Crystal record: Na2LiWO3Br3 (R3)

This crystal was modelled from Na3WO3F3 (R3; itself a constructed crystal) by replacing 33.3% of the Na by Li in an ordered pattern, then replacing F by Br.

Method
r2SCAN: meta-GGA DFT (VASP), gave the structure
HSE06: hybrid DFT (VASP), relaxed for itself
PBEsol: plane-wave DFT (VASP), relaxed for itself

Computing times, on virtual CPUs of a shared Intel Xeon server
Method | k-points | One run
r2SCAN (VASP) | 5×5×5 | 6.2 min on 2 CPUs
PBEsol (VASP) | 5×5×5 | 3.1 min on 1 CPU
revTPSS (VASP) | 5×5×5 | 11 min on 1 CPU
HSE06 (VASP) | 3×3×3 | 6.4 min on 8 CPUs
DSH (VASP) | 3×3×3 | 5.5 min on 8 CPUs
One run is the wall time to compute the 10-atom cell from scratch, at fixed geometry with those k-points, plus any analysis of its bands, orbitals and charges, which differs between methods. One run of DSH (VASP) leaves out the run for its permittivity. Semilocal runs correct the energies, forces and stresses of HSE06 (VASP) for a coarse k-mesh, and a single run's time leaves them out.

An atom moved by 1.5 Å as the cell relaxed, so its bonds may not be those that it was built with. Spin-orbit coupling is left out of the properties listed below, though the crystal holds W. The formation energy's elemental references include the Br2 molecule. The HSE06 k-mesh is coarse, which can put its gap about 0.05 eV off.

Structure
The crystal is trigonal (R3). Its primitive cell in POSCAR format:
Na2LiWO3Br3
1.0
3.2122 1.8545 5.3883
-3.2122 1.8545 5.3883
0 -3.7091 5.3883
O Br Li Na W
3 3 1 2 1
Direct
0.9599 0.1873 0.4539
0.1873 0.4539 0.9599
0.4539 0.9599 0.1873
0.3847 0.0324 0.6675
0.0324 0.6675 0.3847
0.6675 0.3847 0.0324
0.0794 0.0794 0.0794
0.8402 0.8402 0.8402
0.5346 0.5346 0.5346
0.2499 0.2499 0.2499

Properties
Property | r2SCAN | HSE06 | PBEsol
Band gap (eV) | 3.10 | 3.98 | 2.69
Formation energy (eV/atom) | −1.892 | −1.732 | −1.743
Volume per atom (Å³) | 19.26 | 19.76 | 19.00
Harmonic-mean electron mass (m_e) | 1.643 | 1.424 | 1.280

In r2SCAN the gap is nearly direct; the valence edge is mainly Br p; the conduction edge is mainly W d and O p. HLE16 in the program VASP disagrees on the harmonic-mean electron mass, giving 3.396 m_e. The hybrid DSH in the program VASP disagrees on the band gap, giving 5.06 eV.

Stability
At 0 K, the machine-learned potential PET-OMAD-S finds it unstable against strain.